Relaxed crystal structures

Cr3CNCl2 (R3m), relaxed in r2SCAN+rVV10:
{"group": "R3m", "cell": {"a": 3.12, "c": 32.13}, "sites": [["Cr", "3a", 0, 0, 0], ["Cr", "3a", 0, 0, 0.3982], ["Cr", "3a", 0, 0, 0.5968], ["C", "3a", 0, 0, 0.6995], ["N", "3a", 0, 0, 0.2921], ["Cl", "3a", 0, 0, 0.1155], ["Cl", "3a", 0, 0, 0.8798]]}

CrCl (C2/m), relaxed in r2SCAN+rVV10:
{"group": "C2/m", "cell": {"a": 5.502, "b": 3.498, "c": 8.392, "beta": 105.41}, "sites": [["Cr", "4i", 0.0981, 0, 0.3705], ["Cl", "4i", 0.3852, 0, 0.1903]]}
